Relaxed structures: P-3m1 MgBr2(0001) on F-43m AlAs(110)

13 cells of MgBr2(0001) on 7 of AlAs(110), with [5-4-10] along [1-11]; the film is strained by −0.3% and −3.2% in the plane and +1.2% along its normal. The learned potential PET-MAD placed the film on the substrate, for up to three pairs of terminations. DFT then relaxed up to 6 Å on each side of the interface, with the rest of the substrate held and the rest of the film rigid, and the same atoms of each slab alone.

The interface (63 Al, 63 As, 78 Br and 39 Mg atoms), relaxed in r2SCAN+rVV10:
243
Lattice="-8.0146 5.6672 0 -12.0219 -11.3344 0 0 0 50.4" pbc="T T F"
As -14.03 -7.254 7.455
As -10.022 -7.254 7.455
As -14.03 -1.587 7.455
As -10.022 -1.587 7.455
As -6.015 -1.587 7.455
As -2.008 -1.587 7.455
As -6.015 4.08 7.455
Al -16.033 -6.096 8.134
Al -12.025 -6.096 8.134
Al -8.018 -6.096 8.134
Al -12.025 -0.429 8.134
Al -8.018 -0.429 8.134
Al -4.011 -0.429 8.134
Al -8.018 5.238 8.134
Al -14.025 -8.486 9.577
Al -10.018 -8.486 9.577
Al -14.025 -2.819 9.577
Al -10.018 -2.819 9.577
Al -6.01 -2.819 9.577
Al -10.018 2.849 9.577
Al -6.01 2.849 9.577
As -12.023 -9.909 9.69
As -16.03 -4.242 9.69
As -12.023 -4.242 9.69
As -8.015 -4.242 9.69
As -12.023 1.425 9.69
As -8.015 1.426 9.69
As -4.008 1.426 9.69
As -14.025 -7.112 11.654
As -10.017 -7.112 11.654
Al -16.028 -5.682 11.693
Al -12.02 -5.682 11.693
Al -8.013 -5.682 11.693
As -14.025 -1.445 11.654
As -10.017 -1.445 11.654
As -6.01 -1.445 11.654
As -2.003 -1.445 11.654
Al -12.02 -0.015 11.693
Al -8.013 -0.015 11.693
Al -4.006 -0.015 11.693
As -6.01 4.222 11.654
Al -8.013 5.652 11.693
As -12.022 -9.918 13.676
Al -14.026 -8.501 13.676
Al -10.018 -8.501 13.676
As -16.029 -4.25 13.676
As -12.022 -4.25 13.676
As -8.015 -4.25 13.676
Al -14.026 -2.834 13.676
Al -10.018 -2.834 13.676
Al -6.011 -2.834 13.676
As -12.022 1.417 13.676
As -8.015 1.417 13.676
As -4.007 1.417 13.676
Al -10.018 2.834 13.676
Al -6.011 2.834 13.676
As -14.026 -7.084 15.68
As -10.018 -7.084 15.68
Al -16.029 -5.667 15.68
Al -12.022 -5.667 15.68
Al -8.015 -5.667 15.68
As -14.026 -1.417 15.68
As -10.018 -1.417 15.68
As -6.011 -1.417 15.68
As -2.004 -1.417 15.68
Al -12.022 0 15.68
Al -8.015 0 15.68
Al -4.007 0 15.68
Al 0 0 15.68
As -6.011 4.25 15.68
As -12.022 -9.918 17.683
Al -14.026 -8.501 17.683
Al -10.018 -8.501 17.683
As -16.029 -4.25 17.683
As -12.022 -4.25 17.683
As -8.015 -4.25 17.683
Al -14.026 -2.834 17.683
Al -10.018 -2.834 17.683
Al -6.011 -2.834 17.683
As -12.022 1.417 17.683
As -8.015 1.417 17.683
As -4.007 1.417 17.683
Al -10.018 2.834 17.683
Al -6.011 2.834 17.683
As -14.025 -7.107 19.705
As -10.02 -7.109 19.707
Al -16.028 -5.676 19.669
Al -12.022 -5.677 19.669
Al -8.017 -5.679 19.668
As -14.029 -1.442 19.707
As -10.021 -1.441 19.705
As -6.012 -1.438 19.702
As -2.004 -1.437 19.701
Al -12.025 -0.013 19.666
Al -8.018 -0.012 19.665
Al -4.009 -0.01 19.666
As -6.011 4.23 19.703
Al -8.015 5.658 19.668
As -12.025 -9.907 21.679
As -16.03 -4.239 21.681
As -12.022 -4.238 21.68
As -8.017 -4.236 21.674
As -12.027 1.432 21.669
As -8.021 1.431 21.669
As -4.013 1.429 21.674
Al -14.031 -8.485 21.77
Al -10.02 -8.485 21.775
Al -14.026 -2.815 21.777
Al -10.02 -2.813 21.774
Al -6.016 -2.813 21.768
Al -10.025 2.853 21.765
Al -6.018 2.851 21.765
Al -16.035 -6.091 23.237
Al -12.021 -6.086 23.238
Al -8.01 -6.08 23.235
Al -12.018 -0.411 23.229
Al -8.017 -0.414 23.227
Al -4.015 -0.42 23.229
Al -8.024 5.243 23.234
As -14.028 -7.258 23.897
As -10.012 -7.251 23.901
As -14.017 -1.579 23.901
As -10.016 -1.58 23.901
As -6.018 -1.587 23.897
As -2.016 -1.593 23.896
As -6.02 4.072 23.896
Br -14.742 -9.206 27.239
Br -13.191 -5.69 27.24
Br -9.501 -5.258 27.214
Br -5.804 -4.828 27.193
Br -15.384 -2.667 27.25
Br -11.682 -2.228 27.235
Br -7.965 -1.786 27.227
Br -4.244 -1.342 27.234
Br -10.114 1.268 27.191
Br -6.412 1.697 27.211
Br -8.549 4.768 27.246
Br -11.058 -8.772 27.253
Br -16.876 -6.127 27.252
Mg -7.543 -6.143 28.739
Mg -9.708 -3.086 28.748
Mg -6 -2.656 28.735
Mg -11.858 -0.043 28.727
Mg -8.157 0.389 28.734
Mg -10.307 3.441 28.74
Mg -12.783 -10.071 28.782
Mg -14.931 -7.021 28.763
Mg -11.238 -6.581 28.755
Mg -17.104 -3.961 28.787
Mg -13.409 -3.521 28.773
Mg -4.457 0.823 28.759
Mg -6.605 3.874 28.754
Br -12.98 -7.888 30.29
Br -9.285 -7.441 30.285
Br -18.831 -5.289 30.3
Br -15.132 -4.844 30.297
Br -11.434 -4.402 30.28
Br -7.737 -3.968 30.261
Br -4.039 -3.54 30.253
Br -13.602 -1.336 30.273
Br -9.903 -0.909 30.264
Br -6.201 -0.487 30.271
Br -2.498 -0.059 30.288
Br -8.355 2.558 30.262
Br -4.657 2.998 30.28
Br -14.695 -9.221 33.561
Br -10.996 -8.785 33.561
Br -16.852 -6.17 33.561
Br -13.153 -5.734 33.561
Br -9.454 -5.298 33.561
Br -5.755 -4.862 33.561
Br -15.311 -2.682 33.561
Br -11.612 -2.246 33.561
Br -7.913 -1.81 33.561
Br -4.214 -1.374 33.561
Br -10.071 1.241 33.561
Br -6.372 1.677 33.561
Br -8.53 4.729 33.561
Mg -12.736 -10.095 35.081
Mg -14.894 -7.043 35.081
Mg -11.195 -6.607 35.081
Mg -7.496 -6.171 35.081
Mg -17.052 -3.991 35.081
Mg -13.353 -3.556 35.081
Mg -9.654 -3.12 35.081
Mg -5.955 -2.684 35.081
Mg -11.812 -0.068 35.081
Mg -8.113 0.368 35.081
Mg -4.413 0.804 35.081
Mg -10.27 3.42 35.081
Mg -6.571 3.855 35.081
Br -12.936 -7.918 36.6
Br -9.237 -7.483 36.6
Br -18.793 -5.303 36.6
Br -15.094 -4.867 36.6
Br -11.395 -4.431 36.6
Br -7.696 -3.995 36.6
Br -3.997 -3.559 36.6
Br -13.553 -1.379 36.6
Br -9.854 -0.943 36.6
Br -6.155 -0.508 36.6
Br -2.456 -0.072 36.6
Br -8.313 2.544 36.6
Br -4.614 2.98 36.6
Br -14.674 -9.243 39.911
Br -10.975 -8.807 39.911
Br -16.832 -6.191 39.911
Br -13.133 -5.755 39.911
Br -9.434 -5.319 39.911
Br -5.735 -4.883 39.911
Br -15.291 -2.704 39.911
Br -11.592 -2.268 39.911
Br -7.893 -1.832 39.911
Br -4.194 -1.396 39.911
Br -10.051 1.22 39.911
Br -6.352 1.656 39.911
Br -8.509 4.707 39.911
Mg -12.717 -10.118 41.432
Mg -14.874 -7.066 41.432
Mg -11.175 -6.63 41.432
Mg -7.476 -6.194 41.432
Mg -17.032 -4.014 41.432
Mg -13.333 -3.578 41.432
Mg -9.634 -3.142 41.432
Mg -5.935 -2.707 41.432
Mg -11.792 -0.091 41.432
Mg -8.093 0.345 41.432
Mg -4.394 0.781 41.432
Mg -10.251 3.397 41.432
Mg -6.552 3.833 41.432
Br -12.912 -7.943 42.96
Br -9.213 -7.507 42.96
Br -18.769 -5.327 42.96
Br -15.07 -4.891 42.96
Br -11.371 -4.455 42.96
Br -7.672 -4.019 42.96
Br -3.973 -3.583 42.96
Br -13.529 -1.404 42.96
Br -9.83 -0.968 42.96
Br -6.13 -0.532 42.96
Br -2.432 -0.096 42.96
Br -8.288 2.52 42.96
Br -4.589 2.956 42.96

The strained slab of P-3m1 MgBr2(0001) alone (78 Br and 39 Mg atoms), relaxed in r2SCAN+rVV10:
117
Lattice="-8.0146 5.6672 0 -12.0219 -11.3344 0 0 0 28.8" pbc="T T F"
Br -14.741 -9.197 6.529
Br -11.041 -8.761 6.53
Br -16.899 -6.145 6.53
Br -13.2 -5.709 6.529
Br -9.5 -5.274 6.529
Br -5.801 -4.837 6.529
Br -15.357 -2.658 6.53
Br -11.658 -2.222 6.529
Br -7.959 -1.786 6.529
Br -4.26 -1.35 6.529
Br -10.116 1.266 6.528
Br -6.418 1.702 6.529
Br -8.576 4.753 6.53
Mg -12.782 -10.071 8.058
Mg -14.94 -7.02 8.057
Mg -11.239 -6.585 8.058
Mg -7.54 -6.149 8.057
Mg -17.097 -3.969 8.058
Mg -13.397 -3.533 8.056
Mg -9.699 -3.097 8.056
Mg -6 -2.661 8.057
Mg -11.856 -0.045 8.056
Mg -8.157 0.391 8.056
Mg -4.459 0.827 8.057
Mg -10.313 3.443 8.053
Mg -6.617 3.878 8.058
Br -12.977 -7.899 9.578
Br -9.278 -7.462 9.579
Br -18.835 -5.283 9.578
Br -15.135 -4.847 9.577
Br -11.436 -4.412 9.578
Br -7.737 -3.975 9.577
Br -4.037 -3.539 9.576
Br -13.593 -1.36 9.577
Br -9.895 -0.924 9.577
Br -6.196 -0.489 9.577
Br -2.497 -0.052 9.577
Br -8.355 2.563 9.577
Br -4.655 2.999 9.577
Br -14.696 -9.225 12.873
Br -10.997 -8.789 12.873
Br -16.854 -6.173 12.873
Br -13.155 -5.737 12.873
Br -9.456 -5.301 12.873
Br -5.757 -4.865 12.873
Br -15.312 -2.686 12.873
Br -11.613 -2.25 12.873
Br -7.914 -1.814 12.873
Br -4.215 -1.378 12.873
Br -10.072 1.238 12.873
Br -6.373 1.674 12.873
Br -8.531 4.725 12.873
Mg -12.738 -10.098 14.393
Mg -14.895 -7.047 14.393
Mg -11.196 -6.611 14.393
Mg -7.497 -6.175 14.393
Mg -17.053 -3.995 14.393
Mg -13.354 -3.559 14.393
Mg -9.655 -3.123 14.393
Mg -5.956 -2.687 14.393
Mg -11.813 -0.072 14.393
Mg -8.114 0.364 14.393
Mg -4.415 0.8 14.393
Mg -10.272 3.416 14.393
Mg -6.572 3.852 14.393
Br -12.938 -7.922 15.912
Br -9.239 -7.486 15.912
Br -18.794 -5.306 15.912
Br -15.095 -4.87 15.912
Br -11.396 -4.435 15.912
Br -7.697 -3.999 15.912
Br -3.998 -3.563 15.912
Br -13.554 -1.383 15.912
Br -9.855 -0.947 15.912
Br -6.156 -0.511 15.912
Br -2.457 -0.075 15.912
Br -8.314 2.541 15.912
Br -4.615 2.976 15.912
Br -14.676 -9.246 19.223
Br -10.977 -8.81 19.223
Br -16.833 -6.195 19.223
Br -13.134 -5.759 19.223
Br -9.435 -5.323 19.223
Br -5.736 -4.887 19.223
Br -15.292 -2.707 19.223
Br -11.593 -2.271 19.223
Br -7.894 -1.835 19.223
Br -4.195 -1.399 19.223
Br -10.052 1.216 19.223
Br -6.353 1.652 19.223
Br -8.511 4.704 19.223
Mg -12.718 -10.121 20.744
Mg -14.876 -7.069 20.744
Mg -11.177 -6.634 20.744
Mg -7.477 -6.198 20.744
Mg -17.033 -4.018 20.744
Mg -13.334 -3.582 20.744
Mg -9.635 -3.146 20.744
Mg -5.936 -2.71 20.744
Mg -11.793 -0.094 20.744
Mg -8.094 0.342 20.744
Mg -4.395 0.777 20.744
Mg -10.252 3.393 20.744
Mg -6.553 3.829 20.744
Br -12.913 -7.946 22.272
Br -9.214 -7.51 22.272
Br -18.77 -5.33 22.272
Br -15.071 -4.895 22.272
Br -11.372 -4.459 22.272
Br -7.673 -4.023 22.272
Br -3.974 -3.587 22.272
Br -13.53 -1.407 22.272
Br -9.831 -0.971 22.272
Br -6.132 -0.535 22.272
Br -2.433 -0.099 22.272
Br -8.29 2.516 22.272
Br -4.59 2.952 22.272
